Relaxed point defects in Ca4HfTiO8 (Pnnm)

Each is one defect in a periodic cell, named by the atoms that it adds and removes. Nearby atoms may have rearranged, and its site needn't be the most stable one. Unless it was free, the lattice is the bulk crystal's, which may come from another functional.

Ti in place of one Ca atom (Ca31Hf8O64Ti9, charge +1, atomic moments summing to 0.9 μB), loosely relaxed in r2SCAN:
112
Lattice="0 9.6908 -6.4074 0 -9.6908 -6.4074 -11.3639 0 -6.4074" pbc="T T T"
O -10.059 0.392 -17.55
Ti -11.308 -0.015 -16.059
O -9.428 2.974 -16.138
O -10.635 -1.815 -16.014
O -6.958 -0.456 -14.454
O -10.086 0.431 -14.46
O -4.422 0.467 -14.462
Ca -10.964 -6.551 -14.369
O -9.793 -4.421 -14.374
Ca -8.923 -1.761 -14.427
Ca -8.141 1.742 -14.448
Ca -10.981 3.132 -14.421
O -9.792 5.279 -14.374
Ti -8.523 -4.852 -12.851
Hf -5.693 -0.006 -12.854
Ti -8.519 4.828 -12.874
O -7.819 -3.07 -12.804
O -10.602 -1.879 -12.815
O -4.914 -1.886 -12.825
O -6.456 1.88 -12.829
O -9.255 3.042 -12.833
O -7.787 6.619 -12.824
O -10.591 7.823 -12.81
O -9.383 -6.65 -12.679
O -7.274 -5.298 -11.251
O -9.835 -4.451 -11.257
O -4.134 -4.41 -11.264
O -3.996 5.26 -11.274
Ca -8.129 -7.967 -11.213
Ti -10.988 -6.593 -11.18
Ca -5.295 -6.599 -11.237
Ca -6.091 -3.099 -11.228
Ca -8.931 -1.713 -11.203
Ca -3.245 -1.737 -11.215
O -6.949 -0.438 -11.175
O -1.251 -0.433 -11.169
O -10.109 0.457 -11.156
O -4.424 0.451 -11.174
Ca -2.41 1.719 -11.186
Ca -8.108 1.766 -11.208
Ca -10.957 3.093 -11.223
Ca -5.25 3.07 -11.226
O -7.239 4.379 -11.25
O -9.787 5.285 -11.247
Ca -6.061 6.56 -11.23
Ca -8.908 7.908 -11.201
Hf -2.823 -4.863 -9.738
Hf -8.552 -4.84 -9.666
Ti -11.346 0.034 -9.659
Ti -5.68 0.004 -9.656
O -0.623 1.841 -9.719
Hf -8.528 4.831 -9.653
O -6.44 -7.908 -9.626
O -3.619 -6.729 -9.615
O -7.791 -2.97 -9.633
O -2.087 -2.971 -9.607
O -10.649 -1.774 -9.596
O -4.953 -1.794 -9.619
O -6.41 1.795 -9.609
O -9.295 2.956 -9.598
O -3.569 2.959 -9.62
Hf -2.758 4.823 -9.626
O -7.73 6.697 -9.602
O -4.948 7.884 -9.613
O -6.947 -0.465 -8.05
O -1.27 -0.398 -8.063
O -4.41 0.454 -8.051
Ca -2.421 -7.911 -8.007
Ca -5.301 -6.648 -8.027
O -7.294 -5.326 -8.001
O -1.639 -5.295 -7.981
O -4.173 -4.406 -7.989
Ca -6.122 -3.054 -8.024
Ca -0.405 -3.121 -7.997
Ca -8.934 -1.734 -8.021
Ca -3.234 -1.698 -8.041
O -10.091 0.454 -8.032
Ca -8.131 1.746 -8.014
Ca -2.421 1.749 -8.024
Ca -5.267 3.066 -8.009
O -4.088 5.26 -7.987
Ca -6.074 6.586 -7.997
Ca -0.399 6.597 -7.988
Ca -3.232 7.983 -8.025
O -7.297 4.35 -7.918
O -1.582 4.399 -7.903
Ti -2.999 -4.785 -6.614
Ti -2.867 4.851 -6.482
O -3.522 -6.624 -6.4
O -2.098 -3.103 -6.402
O -4.893 -1.9 -6.421
Hf -11.345 0.003 -6.422
Hf -5.681 -0.014 -6.437
Hf -0.01 0.004 -6.441
O -6.468 1.865 -6.413
O -0.766 1.887 -6.417
O -3.57 3.042 -6.409
O -2.124 6.641 -6.408
O -0.629 -7.702 -6.239
Ca -0.371 -3.124 -4.797
Ca -3.228 -1.765 -4.795
O -6.934 -0.469 -4.77
O -1.262 -0.423 -4.755
O -4.425 0.432 -4.761
Ca -2.442 1.736 -4.797
O -1.553 4.4 -4.84
Ca -0.404 6.594 -4.819
O -1.143 -5.39 -4.465
Ti -5.681 -0.015 -3.253
O -2.066 -2.962 -3.193
O -0.729 1.813 -3.185
O -1.29 -0.368 -1.565
